Relaxed structures: R-3m RbLuO2(0001) on Pm-3m BaSnO3(110)

10 cells of RbLuO2(0001) on 4 of BaSnO3(110), with [1-100] along [1-10]; the film is strained by +0.0% and −2.0% in the plane and +0.4% along its normal. The learned potential PET-MAD placed the film on the substrate, for up to three pairs of terminations. DFT then relaxed up to 6 Å on each side of the interface, with the rest of the substrate held and the rest of the film rigid, and the same atoms of each slab alone.

The interface (28 Ba, 30 Lu, 144 O, 30 Rb and 28 Sn atoms), relaxed in r2SCAN+rVV10:
260
Lattice="0 5.8312 0 -16.4931 0 0 0 0 56" pbc="T T F"
O -14.431 4.471 7.311
O -10.307 4.471 7.311
O -6.184 4.471 7.311
O -2.061 4.471 7.311
Ba -12.369 5.684 8.32
Ba -8.245 5.684 8.32
Ba -4.122 5.684 8.32
Ba 0.001 5.684 8.32
O -12.369 2.621 8.464
O -8.245 2.621 8.464
O -4.122 2.621 8.464
O 0.001 2.621 8.464
Sn -14.43 2.974 8.561
Sn -10.307 2.974 8.561
Sn -6.183 2.974 8.561
Sn -2.06 2.974 8.561
O -14.431 1.304 9.759
O -10.308 1.304 9.759
O -6.185 1.304 9.759
O -2.061 1.304 9.759
O -14.435 4.23 10.132
O -10.312 4.23 10.132
O -6.188 4.23 10.132
O -2.065 4.23 10.132
O -12.37 0.017 11.391
O -8.247 0.017 11.391
O -4.124 0.017 11.391
O -0.001 0.017 11.391
Ba -12.372 2.889 11.441
Ba -8.249 2.889 11.441
Ba -4.126 2.889 11.441
Ba -0.003 2.889 11.441
Sn -14.432 5.826 11.395
Sn -10.309 5.826 11.395
Sn -6.185 5.826 11.395
Sn -2.062 5.826 11.395
O -14.431 1.458 12.864
O -10.308 1.458 12.864
O -6.185 1.458 12.864
O -2.062 1.458 12.864
O -14.431 4.373 12.864
O -10.308 4.373 12.864
O -6.185 4.373 12.864
O -2.062 4.373 12.864
Ba -12.37 0 14.322
Ba -8.246 0 14.322
Ba -4.123 0 14.322
Ba 0 0 14.322
Sn -14.431 2.916 14.322
O -12.37 2.916 14.322
Sn -10.308 2.916 14.322
O -8.246 2.916 14.322
Sn -6.185 2.916 14.322
O -4.123 2.916 14.322
Sn -2.062 2.916 14.322
O 0 2.916 14.322
O -14.431 1.458 15.779
O -10.308 1.458 15.779
O -6.185 1.458 15.779
O -2.062 1.458 15.779
O -14.431 4.373 15.779
O -10.308 4.373 15.779
O -6.185 4.373 15.779
O -2.062 4.373 15.779
Sn -14.431 0 17.237
O -12.37 0 17.237
Sn -10.308 0 17.237
O -8.246 0 17.237
Sn -6.185 0 17.237
O -4.123 0 17.237
Sn -2.062 0 17.237
O 0 0 17.237
Ba -12.37 2.916 17.237
Ba -8.246 2.916 17.237
Ba -4.123 2.916 17.237
Ba 0 2.916 17.237
O -14.431 1.458 18.695
O -10.308 1.458 18.695
O -6.185 1.458 18.695
O -2.062 1.458 18.695
O -14.431 4.373 18.695
O -10.308 4.373 18.695
O -6.185 4.373 18.695
O -2.062 4.373 18.695
Ba -12.37 0 20.153
Ba -8.246 0 20.153
Ba -4.123 0 20.153
Ba 0 0 20.153
Sn -14.431 2.916 20.153
O -12.37 2.916 20.153
Sn -10.308 2.916 20.153
O -8.246 2.916 20.153
Sn -6.185 2.916 20.153
O -4.123 2.916 20.153
Sn -2.062 2.916 20.153
O 0 2.916 20.153
O -14.431 1.458 21.61
O -10.308 1.458 21.61
O -6.185 1.458 21.61
O -2.062 1.458 21.61
O -14.431 4.373 21.61
O -10.308 4.373 21.61
O -6.185 4.373 21.61
O -2.062 4.373 21.61
Ba -12.369 2.882 23.034
Ba -8.247 2.882 23.034
Ba -4.124 2.883 23.033
Ba 0 2.883 23.033
O -12.369 0 23.108
O -8.248 -0.001 23.108
O -4.125 0.003 23.112
O 0.001 0.003 23.112
Sn -14.431 5.822 23.076
Sn -10.308 5.822 23.074
Sn -6.185 5.822 23.076
Sn -2.061 5.821 23.078
O -14.429 4.247 24.397
O -6.188 4.249 24.398
O -2.062 4.234 24.38
O -10.308 4.262 24.415
O -14.429 1.341 24.679
O -10.308 1.348 24.67
O -6.188 1.342 24.678
O -2.062 1.336 24.687
Sn -14.423 2.975 25.958
Sn -10.308 2.969 25.962
Sn -6.194 2.974 25.959
Sn -2.062 2.98 25.955
O -16.488 2.629 26.139
O -12.364 2.608 26.119
O -8.252 2.607 26.119
O -4.129 2.629 26.139
Ba -16.484 5.722 26.069
Ba -12.361 5.715 26.06
Ba -8.255 5.715 26.059
Ba -4.133 5.722 26.069
O -14.388 4.481 27.224
O -6.229 4.478 27.227
O -2.063 4.518 27.185
O -10.307 4.441 27.266
Rb -11.971 3.522 29.622
Rb -8.614 3.529 29.618
Rb -15.281 3.443 29.717
Rb -5.301 3.444 29.714
Rb -2.044 3.413 29.762
O -13.599 4.438 31.638
O -10.292 4.444 31.615
O -6.984 4.439 31.637
O -15.249 1.608 31.716
O -11.948 1.618 31.673
O -8.636 1.619 31.671
O -5.334 1.608 31.715
O -2.045 1.601 31.741
O -3.689 4.431 31.668
O -0.401 4.431 31.669
Lu -10.292 2.546 32.749
Lu -15.237 5.478 32.694
Lu -11.94 5.484 32.666
Lu -8.644 5.484 32.666
Lu -5.346 5.478 32.693
Lu -2.045 5.474 32.71
Lu -13.586 2.542 32.778
Lu -6.998 2.542 32.776
Lu -3.697 2.534 32.816
Lu -0.393 2.534 32.817
O -10.291 0.592 33.841
O -13.581 0.586 33.86
O -7.003 0.587 33.859
O -3.701 0.579 33.886
O -0.39 0.579 33.887
O -15.23 3.54 33.912
O -11.934 3.546 33.884
O -8.649 3.546 33.883
O -5.353 3.541 33.911
O -2.045 3.537 33.927
Rb -15.239 1.591 35.98
Rb -11.941 1.591 35.98
Rb -8.642 1.591 35.98
Rb -5.343 1.591 35.98
Rb -2.045 1.591 35.98
Rb -13.59 4.507 35.98
Rb -10.291 4.507 35.98
Rb -6.993 4.507 35.98
Rb -3.694 4.507 35.98
Rb -0.395 4.507 35.98
O -13.59 2.558 38.093
O -10.291 2.558 38.093
O -6.993 2.558 38.093
O -3.694 2.558 38.093
O -0.395 2.558 38.093
O -15.239 5.474 38.093
O -11.941 5.474 38.093
O -8.642 5.474 38.093
O -5.343 5.474 38.093
O -2.045 5.474 38.093
Lu -13.59 0.619 39.217
Lu -10.291 0.619 39.217
Lu -6.993 0.619 39.217
Lu -3.694 0.619 39.217
Lu -0.396 0.619 39.217
Lu -15.239 3.535 39.217
Lu -11.941 3.535 39.217
Lu -8.642 3.535 39.217
Lu -5.343 3.535 39.217
Lu -2.045 3.535 39.217
O -15.239 1.596 40.34
O -11.941 1.596 40.34
O -8.642 1.596 40.34
O -5.343 1.596 40.34
O -2.045 1.596 40.34
O -13.59 4.512 40.34
O -10.291 4.512 40.34
O -6.993 4.512 40.34
O -3.694 4.512 40.34
O -0.395 4.512 40.34
Rb -13.59 2.563 42.453
Rb -10.291 2.563 42.453
Rb -6.993 2.563 42.453
Rb -3.694 2.563 42.453
Rb -0.395 2.563 42.453
Rb -15.239 5.479 42.453
Rb -11.941 5.479 42.453
Rb -8.642 5.479 42.453
Rb -5.343 5.479 42.453
Rb -2.045 5.479 42.453
O -13.593 0.653 44.541
O -10.295 0.653 44.541
O -6.996 0.653 44.541
O -3.698 0.653 44.541
O -0.399 0.653 44.541
O -15.243 3.522 44.506
O -11.945 3.522 44.506
O -8.646 3.522 44.506
O -5.347 3.522 44.506
O -2.049 3.522 44.506
Lu -13.595 4.533 45.638
Lu -10.296 4.533 45.638
Lu -6.997 4.533 45.638
Lu -3.699 4.533 45.638
Lu -0.4 4.533 45.638
Lu -15.244 1.588 45.748
Lu -11.945 1.588 45.748
Lu -8.647 1.588 45.748
Lu -5.348 1.588 45.748
Lu -2.05 1.588 45.748
O -13.593 2.642 46.834
O -10.294 2.642 46.834
O -6.996 2.642 46.834
O -3.697 2.642 46.834
O -0.399 2.642 46.834
O -15.243 5.456 46.76
O -11.945 5.456 46.76
O -8.646 5.456 46.76
O -5.348 5.456 46.76
O -2.049 5.456 46.76
Rb -15.242 3.663 48.719
Rb -11.944 3.663 48.719
Rb -8.645 3.663 48.719
Rb -5.346 3.663 48.719
Rb -2.048 3.663 48.719

The strained slab of R-3m RbLuO2(0001) alone (30 Lu, 60 O and 30 Rb atoms), relaxed in r2SCAN+rVV10:
120
Lattice="0 5.8312 0 -16.4931 0 0 0 0 33.6" pbc="T T F"
Rb -15.24 3.359 7.385
Rb -11.942 3.359 7.385
Rb -8.643 3.359 7.385
Rb -5.344 3.359 7.385
Rb -2.046 3.359 7.385
O -13.591 4.39 9.179
O -10.292 4.39 9.178
O -6.994 4.39 9.179
O -3.695 4.39 9.179
O -0.396 4.39 9.179
O -15.24 1.587 9.268
O -11.942 1.587 9.268
O -8.643 1.587 9.268
O -5.344 1.587 9.268
O -2.046 1.587 9.268
Lu -15.241 5.45 10.264
Lu -11.942 5.45 10.264
Lu -8.643 5.45 10.264
Lu -5.345 5.45 10.264
Lu -2.046 5.45 10.264
Lu -13.591 2.502 10.395
Lu -10.292 2.502 10.395
Lu -6.994 2.502 10.395
Lu -3.695 2.502 10.395
Lu -0.397 2.502 10.395
O -13.591 0.545 11.429
O -10.292 0.545 11.429
O -6.994 0.545 11.429
O -3.695 0.545 11.429
O -0.396 0.545 11.429
O -15.24 3.521 11.473
O -11.942 3.521 11.473
O -8.643 3.521 11.473
O -5.344 3.521 11.473
O -2.046 3.521 11.473
Rb -15.239 1.562 13.565
Rb -11.941 1.562 13.565
Rb -8.642 1.562 13.565
Rb -5.344 1.562 13.565
Rb -2.045 1.562 13.565
Rb -13.59 4.477 13.565
Rb -10.292 4.477 13.565
Rb -6.993 4.477 13.565
Rb -3.694 4.477 13.565
Rb -0.396 4.477 13.565
O -13.59 2.529 15.678
O -10.291 2.529 15.678
O -6.993 2.529 15.678
O -3.694 2.529 15.678
O -0.396 2.529 15.678
O -15.239 5.444 15.678
O -11.941 5.444 15.678
O -8.642 5.444 15.678
O -5.343 5.444 15.678
O -2.045 5.444 15.678
Lu -13.59 0.59 16.801
Lu -10.292 0.59 16.801
Lu -6.993 0.59 16.801
Lu -3.694 0.59 16.801
Lu -0.396 0.59 16.801
Lu -15.239 3.505 16.801
Lu -11.941 3.505 16.801
Lu -8.642 3.505 16.801
Lu -5.344 3.505 16.801
Lu -2.045 3.505 16.801
O -15.239 1.567 17.925
O -11.941 1.567 17.925
O -8.642 1.567 17.925
O -5.344 1.567 17.925
O -2.045 1.567 17.925
O -13.59 4.482 17.925
O -10.292 4.482 17.925
O -6.993 4.482 17.925
O -3.694 4.482 17.925
O -0.396 4.482 17.925
Rb -13.59 2.534 20.038
Rb -10.292 2.534 20.038
Rb -6.993 2.534 20.038
Rb -3.694 2.534 20.038
Rb -0.396 2.534 20.038
Rb -15.239 5.449 20.038
Rb -11.941 5.449 20.038
Rb -8.642 5.449 20.038
Rb -5.344 5.449 20.038
Rb -2.045 5.449 20.038
O -13.594 0.623 22.126
O -10.295 0.623 22.126
O -6.996 0.623 22.126
O -3.698 0.623 22.126
O -0.399 0.623 22.126
O -15.243 3.493 22.091
O -11.945 3.493 22.091
O -8.646 3.493 22.091
O -5.348 3.493 22.091
O -2.049 3.493 22.091
Lu -13.595 4.503 23.223
Lu -10.296 4.503 23.223
Lu -6.997 4.503 23.223
Lu -3.699 4.503 23.223
Lu -0.4 4.503 23.223
Lu -15.244 1.559 23.333
Lu -11.946 1.559 23.333
Lu -8.647 1.559 23.333
Lu -5.348 1.559 23.333
Lu -2.05 1.559 23.333
O -15.243 5.427 24.345
O -11.945 5.427 24.345
O -8.646 5.427 24.345
O -5.348 5.427 24.345
O -2.049 5.427 24.345
O -13.593 2.613 24.419
O -10.295 2.613 24.419
O -6.996 2.613 24.419
O -3.697 2.613 24.419
O -0.399 2.613 24.419
Rb -15.242 3.633 26.304
Rb -11.944 3.633 26.304
Rb -8.645 3.633 26.304
Rb -5.347 3.633 26.304
Rb -2.048 3.633 26.304
